Relaxed structures from a DFT study of an N vacancy near the interface of SiO2 on Si3N4

They can include metastable forms and reference structures, such as a clean host or a free molecule. Learned potentials proposed many of the starting structures, and made any amorphous part.

A periodic cell (H11N80O75Si97, net moment 1 μB), relaxed in HSE06:
263
Lattice="11.3 0 0 0 11.3 0 0.0291 0.0511 25.4063" pbc="T T T"
O 9.063 5.837 0.332
N 1.737 6.454 0.263
Si 6.809 8.759 0.299
N 10.66 7.87 0.435
Si 3.146 9.69 0.357
O 6.293 10.309 0.385
O 10.417 10.627 0.405
O 5.08 5.972 0.648
Si 9.462 2.147 0.773
N 4.165 8.355 0.828
N 1.609 9.203 0.921
Si 1.057 1.992 1.007
O 10.928 2.838 0.972
Si 6.193 4.832 0.952
Si 3.504 3.816 1.097
N 3.666 11.092 1.174
O 2.527 2.55 1.444
N 8.152 3.036 1.357
Si 10.023 6.566 1.404
N 5.127 3.572 1.503
Si 5.38 10.966 1.524
Si 1.535 6.064 1.88
N 6.617 8.014 1.858
N 9.101 0.826 1.986
N 11.224 5.435 1.966
Si 10.527 11.108 1.983
N 6.008 1.091 2.127
N 0.647 0.841 2.212
N 2.784 4.945 2.16
Si 7.61 1.631 2.301
N 7.143 5.332 2.331
Si 4.988 8.343 2.4
Si 1.173 9.047 2.613
Si 8.046 3.966 2.822
Si 5.382 2.582 2.891
Si 7.409 6.936 2.93
N 9.183 7.059 2.902
N 10.867 9.685 2.881
N 5.043 9.96 2.929
Si 3.526 10.824 2.944
H 10.114 9.008 2.953
N 1.515 7.394 3.055
H 3.764 6.592 3.349
Si 11.072 4.524 3.425
N 6.992 2.779 3.543
N 1.025 3.343 3.637
Si 2.632 4.035 3.583
N 2.185 10.021 3.593
N 9.554 3.788 3.706
N 4.403 7.31 3.659
Si 0.779 1.642 3.811
N 3.976 2.897 3.917
H 9.808 1.835 4.058
N 10.536 1.279 4.478
Si 9.73 6.629 4.529
N 11.24 5.873 4.626
N 6.818 7.266 4.574
N 2.538 5.322 4.683
Si 1.495 6.674 4.673
N 2.06 1.156 4.917
N 8.494 5.475 5.09
Si 5.226 7.021 5.144
H 7.396 2.494 5.247
Si 1.903 10.705 5.154
Si 9.089 3.941 5.442
Si 3.323 2.292 5.476
N 0.334 10.427 5.715
Si 10.296 0.303 5.806
N 9.293 7.707 5.826
Si 7.812 6.766 5.89
N 8.094 2.659 5.982
N 4.827 5.468 6.014
Si 3.237 4.717 6.095
N 1.951 7.533 6.127
N 3.077 10.087 6.261
N 8.937 10.645 6.269
H 10.948 4.862 6.352
H 5.539 10.638 6.411
N 5.064 8.14 6.511
N 10.233 4.208 6.644
N 4.196 1.541 6.748
Si 3.376 8.443 6.751
Si 9.306 9.032 6.863
Si 4.272 11.114 6.965
N 10.714 0.83 7.362
N 2.206 5.141 7.432
Si 5.793 5.2 7.428
N 7.006 6.479 7.357
Si 0.34 10.617 7.413
Si 7.497 2.445 7.572
N 6.104 3.498 7.709
Si 1.824 6.765 7.737
N 7.697 9.101 7.697
Si 7.982 10.839 7.743
Si 6.333 8.063 7.811
N 6.805 0.826 7.923
N 10.764 9.239 7.947
N 1.638 0.184 8.146
Si 4.705 2.541 8.162
N 0.598 3.111 8.328
Si 10.269 3.755 8.257
N 3.154 7.678 8.31
Si 0.536 1.455 8.448
N 8.944 2.68 8.53
Si 1.951 4.033 8.695
N 4.217 10.828 8.697
N 4.902 5.516 8.837
N 3.286 3.085 8.935
N 0.593 6.936 8.953
Si 5.668 0.337 9.24
N 8.88 11.103 9.182
Si 0.243 8.581 9.311
Si 4.29 6.992 9.418
N 5.624 8.109 9.43
Si 2.602 10.945 9.437
Si 9.419 1.399 9.575
N 10.223 4.85 9.579
H 5.289 4.992 9.612
N 5.107 1.818 9.754
N 1.692 9.532 9.873
N 11.089 1.198 9.989
H 9.377 4.804 10.127
N 1.695 4.804 10.212
Si 0.244 5.728 10.214
N 6.476 10.603 10.285
Si 3.575 2.268 10.455
N 2.411 0.969 10.678
Si 8.058 11.132 10.673
Si 5.876 9.096 10.82
N 10.91 8.665 10.902
N 8.449 1.525 10.971
N 3.865 6.472 11.02
H 8.807 7.022 11.051
Si 0.658 0.823 11.387
Si 2.932 5.004 11.371
Si 1.18 9.191 11.472
N 3.679 3.46 11.735
Si 9.978 7.523 11.781
N 11.173 6.238 11.853
O 7.049 8.706 11.912
N 4.479 9.147 11.889
N 8.715 10.714 12.227
Si 3.774 7.615 12.306
N 0.955 10.648 12.29
N 2.05 7.998 12.401
Si 9.095 1.128 12.482
N 10.795 1.563 12.598
O 2.252 5.416 12.802
O 5.634 4.723 12.943
Si 1.162 6.607 12.945
Si 7.438 9.904 12.987
N 6.099 11.04 13.011
Si 4.554 3.523 13.261
N 9.618 8.153 13.33
Si 4.62 10.225 13.287
H 10.177 8.978 13.518
O 3.279 11.117 13.494
O 5.433 2.224 13.578
O 8.061 1.603 13.665
N 4.673 7.037 13.741
Si 1.724 10.737 13.801
Si 6.525 1.12 13.937
Si 6.026 5.95 13.923
O 7.476 6.734 13.911
Si 0.139 1.876 14.126
O 1.229 3.06 14.156
O 0.844 6.89 14.521
Si 8.421 7.935 14.53
O 0.942 0.558 14.625
O 3.631 3.726 14.62
N 7.563 9.425 14.64
O 1.558 9.422 14.688
N 4.846 9.534 14.871
O 10.296 2.204 15.195
Si 4.529 7.908 15.228
O 6.2 5.158 15.339
O 6.397 0.515 15.449
Si 2.26 3.294 15.397
Si 1.553 8.018 15.466
Si 6.278 10.179 15.609
O 3.068 7.604 15.827
O 9.123 7.788 15.976
O 2.419 1.895 16.253
O 5.655 7.41 16.311
O 1.537 4.393 16.396
Si 6.347 5.985 16.717
Si 10.264 2.034 16.794
O 10.515 5.824 16.832
O 0.851 8.257 16.892
O 8.756 1.633 17.127
Si 9.312 6.814 17.248
O 6.126 9.967 17.219
O 0.086 0.987 17.277
O 7.84 6.114 17.334
Si 1.693 0.924 17.385
Si 0.247 4.702 17.368
O 10.627 3.4 17.537
O 1.971 10.605 17.497
O 5.489 5.172 17.775
Si 1.238 9.274 18.108
O 4.686 2.851 18.407
Si 7.979 1.819 18.518
O 6.85 0.72 18.634
O 7.28 3.277 18.622
Si 5.83 10.804 18.579
O 4.388 0.215 18.742
O 2.269 1.608 18.739
O 9.665 7.533 18.672
Si 5.815 3.956 18.77
O 0.692 5.146 18.839
O 11.115 9.702 18.756
Si 3.833 1.686 19.14
O 2.137 8.438 19.193
Si 9.977 8.873 19.558
O 9.068 1.487 19.657
O 8.562 9.62 19.749
O 6.03 9.878 19.898
O 5.765 4.677 20.208
O 3.872 6.624 20.263
Si 0.777 5.014 20.442
Si 2.527 7.519 20.488
O 3.933 2.135 20.688
O 1.874 3.858 20.708
Si 7.363 9.897 20.818
O 1.332 6.481 20.901
Si 4.867 5.659 21.126
O 10.564 8.791 21.083
Si 8.953 1.032 21.204
O 10.66 4.588 21.161
O 7.637 0.086 21.447
Si 3.146 3.276 21.517
O 10.2 0.103 21.632
O 2.85 8.514 21.734
O 8.924 2.478 21.938
O 4.008 4.572 21.981
O 5.82 6.568 22.041
O 7.26 8.781 21.981
Si 10.8 10.003 22.167
Si 10.03 3.608 22.33
O 1.08 10.308 22.386
O 2.636 2.487 22.808
O 11.254 2.715 22.856
Si 6.815 7.513 22.897
Si 2.137 9.238 22.98
O 8.116 6.639 23.319
O 9.349 4.426 23.544
O 10.11 9.529 23.546
Si 1.337 2.961 23.611
O 1.396 4.644 23.685
O 1.201 8.173 23.772
O 3.639 6.643 23.952
O 3.148 9.827 24.114
Si 8.384 5.422 24.362
N 6.072 7.976 24.377
Si 2.514 5.549 24.468
H 9.344 1.722 24.802
O 1.32 1.895 24.829
O 6.992 4.775 24.905
O 3.395 4.286 24.98
Si 4.696 7.236 25.074
Si 9.909 9.308 25.131
Si 1.009 7.978 25.36
O 8.379 8.973 25.368

A periodic cell (H11N80O75Si97, charge -1), relaxed in HSE06:
263
Lattice="11.3 0 0 0 11.3 0 0.0291 0.0511 25.4063" pbc="T T T"
O 9.048 5.848 0.341
N 1.736 6.455 0.276
Si 6.826 8.671 0.271
O 6.32 10.213 0.253
N 10.679 7.865 0.447
Si 3.188 9.693 0.351
O 10.412 10.601 0.403
O 5.052 5.894 0.66
Si 9.501 2.176 0.786
N 4.166 8.314 0.817
N 1.642 9.22 0.912
Si 1.071 2.01 1.03
O 10.959 2.882 0.976
Si 6.167 4.755 0.994
Si 3.502 3.82 1.135
N 3.736 11.1 1.091
N 8.175 3.043 1.358
Si 10.019 6.572 1.413
Si 5.43 10.912 1.39
O 2.52 2.564 1.493
N 5.101 3.494 1.531
N 6.617 7.954 1.833
N 6.098 1.05 1.88
Si 1.539 6.092 1.903
N 9.154 0.842 1.972
N 11.224 5.461 1.983
Si 10.56 11.112 1.973
N 0.651 0.866 2.223
Si 7.624 1.594 2.234
N 2.782 4.97 2.181
N 7.106 5.281 2.377
Si 5 8.37 2.386
Si 1.277 9.12 2.625
Si 7.992 3.898 2.85
N 5.13 9.981 2.843
Si 5.284 2.35 2.869
Si 7.392 6.898 2.932
N 9.164 7.048 2.906
N 10.943 9.714 2.889
H 10.215 9.011 2.959
Si 3.704 11.07 2.981
N 1.531 7.438 3.071
Si 11.051 4.541 3.432
H 3.741 6.654 3.359
N 6.95 2.643 3.516
Si 2.628 4.078 3.613
N 2.307 10.128 3.551
N 1.01 3.38 3.655
N 9.525 3.799 3.716
N 4.405 7.35 3.663
Si 0.773 1.679 3.825
H 9.776 1.791 4.018
N 3.97 3.003 3.977
N 10.527 1.306 4.482
Si 9.716 6.643 4.532
N 11.228 5.902 4.633
N 6.814 7.266 4.579
N 2.518 5.366 4.712
Si 1.481 6.711 4.683
N 2.024 1.21 4.963
N 8.498 5.489 5.127
Si 5.219 7.046 5.143
Si 1.937 10.747 5.11
H 7.394 2.483 5.222
Si 9.084 3.946 5.443
Si 3.32 2.323 5.471
N 0.361 10.443 5.694
Si 10.312 0.311 5.793
N 9.283 7.731 5.828
Si 7.805 6.782 5.899
N 8.074 2.677 5.977
N 4.818 5.506 6.032
Si 3.234 4.736 6.105
N 1.939 7.57 6.143
H 10.957 4.852 6.334
N 3.071 10.118 6.271
N 8.945 10.664 6.268
H 5.542 10.668 6.41
N 5.062 8.171 6.517
N 10.247 4.195 6.634
N 4.189 1.568 6.761
Si 3.371 8.477 6.752
Si 9.307 9.052 6.86
Si 4.272 11.143 6.956
N 10.725 0.836 7.354
N 2.2 5.172 7.449
Si 5.788 5.226 7.431
N 7.003 6.505 7.373
Si 0.369 10.629 7.386
Si 7.487 2.465 7.564
N 6.1 3.523 7.723
Si 1.823 6.795 7.741
N 7.697 9.126 7.704
Si 7.987 10.861 7.735
Si 6.329 8.089 7.808
N 6.807 0.844 7.928
N 10.776 9.264 7.94
N 1.643 0.2 8.156
Si 4.695 2.567 8.158
Si 10.273 3.763 8.248
N 0.598 3.122 8.342
N 3.153 7.706 8.318
Si 0.536 1.465 8.442
N 8.942 2.694 8.524
Si 1.947 4.054 8.696
N 4.222 10.845 8.698
N 4.901 5.537 8.848
N 3.283 3.112 8.949
N 0.593 6.964 8.966
Si 5.667 0.359 9.237
N 8.88 11.121 9.184
Si 0.244 8.609 9.308
Si 4.287 7.014 9.417
N 5.622 8.13 9.437
Si 2.61 10.961 9.437
Si 9.418 1.418 9.571
N 10.224 4.864 9.569
H 5.293 5.015 9.622
N 5.103 1.838 9.756
N 1.696 9.551 9.881
N 11.088 1.213 9.99
H 9.35 4.879 10.072
N 1.685 4.819 10.221
Si 0.24 5.747 10.208
N 6.47 10.628 10.296
Si 3.573 2.284 10.454
N 2.414 0.982 10.688
Si 8.055 11.152 10.669
Si 5.871 9.117 10.818
N 10.907 8.691 10.903
N 8.448 1.544 10.971
N 3.859 6.487 11.024
H 8.804 7.048 11.045
Si 0.661 0.837 11.381
Si 2.925 5.019 11.37
Si 1.179 9.209 11.472
N 3.669 3.473 11.744
Si 9.978 7.546 11.775
N 11.165 6.258 11.851
O 7.042 8.723 11.917
N 4.475 9.161 11.898
N 8.708 10.732 12.23
Si 3.767 7.629 12.306
N 0.952 10.664 12.294
N 2.044 8.015 12.409
Si 9.089 1.145 12.48
N 10.79 1.575 12.601
O 2.246 5.431 12.804
O 5.625 4.732 12.945
Si 1.154 6.621 12.94
Si 7.433 9.921 12.988
N 6.091 11.053 13.024
Si 4.542 3.533 13.266
N 9.615 8.169 13.329
Si 4.615 10.232 13.295
H 10.164 9.002 13.511
O 3.274 11.122 13.513
O 5.424 2.238 13.597
O 8.053 1.618 13.665
N 4.669 7.047 13.745
Si 1.716 10.745 13.805
Si 6.519 1.133 13.945
Si 6.022 5.962 13.917
O 7.471 6.747 13.902
Si 0.128 1.879 14.129
O 1.211 3.069 14.174
O 0.834 6.895 14.519
Si 8.417 7.945 14.525
O 0.937 0.566 14.632
O 3.618 3.733 14.629
N 7.563 9.436 14.642
O 1.541 9.431 14.694
N 4.846 9.54 14.881
O 10.279 2.189 15.2
Si 4.523 7.913 15.232
O 6.207 5.166 15.33
Si 2.251 3.294 15.409
O 6.397 0.524 15.459
Si 1.542 8.023 15.463
Si 6.279 10.187 15.614
O 3.059 7.615 15.825
O 9.112 7.78 15.973
O 2.416 1.89 16.257
O 5.638 7.404 16.322
O 1.526 4.384 16.418
Si 6.338 5.978 16.716
Si 10.252 2.014 16.797
O 10.499 5.81 16.83
O 0.837 8.248 16.89
O 8.752 1.595 17.14
Si 9.302 6.808 17.247
O 6.135 9.964 17.225
O 0.083 0.978 17.278
O 7.827 6.114 17.341
Si 1.689 0.91 17.383
Si 0.225 4.689 17.379
O 10.602 3.386 17.534
O 1.964 10.59 17.495
O 5.48 5.14 17.753
Si 1.228 9.259 18.11
O 4.684 2.815 18.393
Si 7.976 1.798 18.531
O 7.277 3.258 18.607
Si 5.831 10.783 18.596
O 6.84 0.708 18.658
O 2.266 1.585 18.74
O 9.665 7.522 18.669
O 4.384 0.185 18.752
Si 5.806 3.928 18.753
O 11.105 9.694 18.753
O 0.649 5.124 18.857
Si 3.83 1.66 19.143
O 2.12 8.415 19.19
Si 9.976 8.857 19.564
O 9.059 1.475 19.674
O 8.557 9.595 19.755
O 6.033 9.853 19.909
O 5.748 4.648 20.187
O 3.849 6.589 20.238
Si 0.756 4.987 20.462
Si 2.512 7.491 20.488
O 3.926 2.117 20.685
O 1.863 3.834 20.699
Si 7.364 9.861 20.838
O 1.314 6.457 20.902
Si 4.85 5.632 21.106
O 10.572 8.768 21.08
Si 8.956 1.004 21.221
O 10.647 4.56 21.189
O 7.644 0.051 21.461
Si 3.132 3.255 21.517
O 10.212 0.076 21.619
O 2.846 8.479 21.728
O 8.928 2.445 21.962
O 4 4.548 21.966
O 5.815 6.544 21.995
O 7.264 8.734 21.986
Si 10.816 9.98 22.172
Si 10.029 3.577 22.37
O 1.097 10.282 22.371
O 2.628 2.471 22.808
O 11.264 2.687 22.872
Si 6.813 7.448 22.891
Si 2.15 9.212 22.985
O 8.109 6.556 23.288
O 10.117 9.515 23.542
Si 1.344 2.954 23.635
O 9.351 4.38 23.591
O 1.384 4.638 23.675
O 1.201 8.164 23.781
O 3.634 6.595 23.954
O 3.176 9.793 24.092
Si 8.369 5.384 24.392
N 6.078 7.868 24.372
Si 2.494 5.533 24.491
H 9.395 1.752 24.812
O 1.338 1.894 24.852
O 6.982 4.74 24.938
O 3.34 4.25 25.007
Si 4.69 7.174 25.093
Si 9.916 9.28 25.132
O 8.398 8.874 25.33
Si 1.028 7.99 25.38

A periodic cell (H11N80O75Si97, charge -2, net moment 1 μB), relaxed in HSE06:
263
Lattice="11.3 0 0 0 11.3 0 0.0291 0.0511 25.4063" pbc="T T T"
O 9.066 5.832 0.336
N 1.752 6.431 0.294
Si 6.828 8.693 0.279
O 6.328 10.237 0.301
N 10.682 7.839 0.435
Si 3.186 9.688 0.384
O 10.425 10.581 0.392
O 5.072 5.907 0.648
Si 9.501 2.141 0.772
N 4.173 8.308 0.816
O 10.963 2.842 0.948
N 1.641 9.189 0.927
Si 1.08 1.973 1.023
Si 6.183 4.771 0.986
N 3.727 11.082 1.139
Si 3.503 3.796 1.168
N 8.189 3.026 1.348
Si 10.034 6.551 1.419
Si 5.411 10.908 1.448
O 2.53 2.525 1.469
N 5.125 3.511 1.524
N 6.634 7.942 1.82
N 9.14 0.808 1.949
Si 1.551 6.051 1.924
N 6.077 1.048 1.964
N 11.23 5.429 1.979
Si 10.558 11.082 1.972
N 0.645 0.832 2.209
Si 7.632 1.589 2.246
N 2.783 4.927 2.226
N 7.137 5.286 2.359
Si 5.012 8.336 2.383
Si 1.265 9.063 2.64
Si 8.027 3.907 2.835
Si 5.343 2.42 2.88
Si 7.413 6.902 2.934
N 9.187 7.043 2.905
N 10.93 9.675 2.877
N 5.144 9.932 2.866
H 10.193 8.986 2.973
N 1.538 7.386 3.082
Si 3.704 10.997 3.087
Si 11.069 4.519 3.441
H 3.772 6.597 3.361
N 6.99 2.675 3.516
N 1.01 3.345 3.645
N 4.423 7.313 3.647
N 2.292 10.034 3.577
N 9.54 3.792 3.718
Si 2.643 4.042 3.689
Si 0.753 1.645 3.816
N 3.994 2.925 3.936
H 9.758 1.819 4.046
N 10.496 1.267 4.45
Si 9.738 6.633 4.539
N 11.245 5.875 4.636
N 6.833 7.294 4.568
Si 1.52 6.659 4.71
N 2.562 5.325 4.782
N 1.974 1.148 4.938
N 8.494 5.493 5.106
Si 5.235 7.048 5.138
Si 1.91 10.702 5.11
H 7.417 2.463 5.231
Si 3.269 2.272 5.429
Si 9.078 3.952 5.447
N 0.329 10.421 5.698
Si 10.295 0.305 5.788
N 9.302 7.726 5.83
Si 7.813 6.791 5.893
N 8.101 2.658 5.976
N 4.866 5.527 5.995
N 1.934 7.562 6.149
Si 3.324 4.641 6.194
N 3.039 10.102 6.292
N 8.933 10.659 6.269
H 10.946 4.866 6.357
H 5.513 10.661 6.405
N 5.06 8.179 6.512
N 4.146 1.555 6.728
N 10.218 4.227 6.652
Si 3.366 8.467 6.757
Si 9.307 9.053 6.862
Si 4.245 11.149 6.948
N 10.713 0.844 7.344
Si 5.801 5.221 7.406
N 7.016 6.52 7.367
Si 0.358 10.639 7.387
N 2.177 5.16 7.463
Si 7.481 2.465 7.564
N 6.147 3.542 7.711
Si 1.821 6.778 7.74
N 7.698 9.127 7.708
Si 7.976 10.864 7.734
Si 6.327 8.094 7.797
N 6.809 0.845 7.902
Si 4.578 2.738 8.012
N 10.765 9.276 7.952
N 1.623 0.214 8.163
Si 10.233 3.787 8.265
N 3.15 7.694 8.322
Si 0.516 1.481 8.436
N 0.54 3.14 8.368
N 8.933 2.696 8.535
Si 1.892 4.068 8.716
N 4.209 10.867 8.695
N 4.927 5.542 8.842
N 3.187 3.093 8.976
N 0.586 6.972 8.97
Si 5.639 0.437 9.2
N 8.864 11.129 9.191
Si 0.243 8.617 9.306
Si 4.292 7.007 9.409
N 5.613 8.145 9.43
Si 2.608 10.976 9.432
Si 9.412 1.422 9.573
N 10.181 4.905 9.579
H 5.327 5.013 9.607
N 5.087 1.919 9.691
N 1.694 9.559 9.881
N 11.08 1.209 9.993
H 9.329 4.867 10.117
N 1.642 4.831 10.248
Si 0.212 5.768 10.214
N 6.426 10.686 10.29
Si 3.575 2.287 10.432
N 2.418 0.969 10.707
Si 8.019 11.18 10.66
Si 5.847 9.16 10.789
N 10.904 8.702 10.903
N 8.44 1.564 10.974
N 3.849 6.487 11.02
H 8.789 7.075 11.052
Si 0.67 0.837 11.371
Si 2.905 5.02 11.369
Si 1.176 9.217 11.468
N 3.655 3.478 11.746
Si 9.969 7.568 11.774
N 11.144 6.274 11.866
O 7.017 8.753 11.894
N 4.459 9.175 11.895
N 8.687 10.747 12.221
Si 3.76 7.635 12.292
N 0.937 10.665 12.303
N 2.039 8.025 12.416
Si 9.083 1.151 12.474
N 10.784 1.577 12.602
O 2.238 5.444 12.812
O 5.63 4.74 12.938
Si 1.145 6.631 12.939
Si 7.415 9.936 12.973
N 6.074 11.066 13.033
Si 4.537 3.544 13.249
N 9.611 8.199 13.328
Si 4.599 10.242 13.288
H 10.139 9.048 13.491
O 3.261 11.131 13.529
O 5.423 2.256 13.605
O 8.051 1.622 13.671
N 4.671 7.057 13.738
Si 1.703 10.75 13.807
Si 6.513 1.146 13.944
Si 6.023 5.973 13.903
O 7.473 6.761 13.894
Si 0.125 1.885 14.123
O 1.215 3.07 14.166
O 0.824 6.903 14.524
Si 8.413 7.965 14.515
O 0.925 0.572 14.641
O 3.621 3.749 14.627
N 7.552 9.449 14.632
O 1.532 9.443 14.71
N 4.835 9.548 14.88
O 10.288 2.216 15.204
Si 4.521 7.919 15.222
O 6.216 5.179 15.319
Si 2.255 3.301 15.396
O 6.389 0.537 15.462
Si 1.54 8.028 15.46
Si 6.269 10.199 15.601
O 3.058 7.616 15.818
O 9.106 7.792 15.967
O 2.422 1.9 16.253
O 5.632 7.411 16.322
O 1.523 4.386 16.412
Si 6.339 5.989 16.705
Si 10.261 2.029 16.796
O 10.497 5.816 16.826
O 0.849 8.246 16.899
O 8.761 1.604 17.139
Si 9.301 6.818 17.237
O 6.138 9.971 17.217
O 0.09 0.992 17.282
O 7.827 6.125 17.338
Si 1.697 0.919 17.375
Si 0.228 4.698 17.375
O 10.604 3.397 17.547
O 1.969 10.598 17.495
O 5.489 5.141 17.743
Si 1.239 9.265 18.111
O 4.697 2.821 18.391
Si 7.987 1.801 18.531
O 7.288 3.262 18.613
Si 5.84 10.788 18.587
O 4.393 0.192 18.748
O 6.848 0.713 18.654
O 2.277 1.592 18.733
Si 5.818 3.935 18.75
O 9.667 7.531 18.66
O 0.661 5.139 18.849
O 11.114 9.701 18.751
Si 3.84 1.666 19.137
O 2.131 8.43 19.2
Si 9.983 8.863 19.557
O 9.071 1.469 19.67
O 8.566 9.604 19.748
O 6.042 9.859 19.901
O 5.759 4.662 20.18
O 3.859 6.599 20.243
Si 0.77 4.995 20.454
Si 2.523 7.503 20.497
O 3.937 2.123 20.679
O 1.88 3.844 20.688
Si 7.373 9.866 20.832
O 1.325 6.464 20.9
Si 4.863 5.641 21.109
O 10.578 8.764 21.071
Si 8.971 1.001 21.219
O 10.662 4.561 21.178
O 7.653 0.056 21.456
Si 3.143 3.26 21.515
O 10.221 0.067 21.618
O 2.858 8.483 21.741
O 8.946 2.444 21.952
O 4.016 4.549 21.962
O 5.83 6.55 21.996
O 7.276 8.738 21.976
Si 10.823 9.968 22.174
Si 10.046 3.579 22.364
O 1.102 10.267 22.377
O 2.64 2.468 22.798
O 11.281 2.691 22.862
Si 6.822 7.46 22.898
Si 2.156 9.205 23.008
O 8.117 6.567 23.292
O 10.123 9.494 23.535
Si 1.359 2.942 23.64
O 9.359 4.388 23.57
O 1.409 4.625 23.681
O 1.214 8.144 23.791
O 3.643 6.584 23.954
O 3.171 9.797 24.115
Si 8.381 5.387 24.389
N 6.077 7.898 24.363
Si 2.514 5.518 24.512
H 9.382 1.729 24.794
O 1.347 1.865 24.836
O 6.993 4.741 24.925
O 3.356 4.243 25.036
Si 4.697 7.183 25.087
Si 9.924 9.26 25.13
O 8.396 8.884 25.311
Si 1.039 7.963 25.393
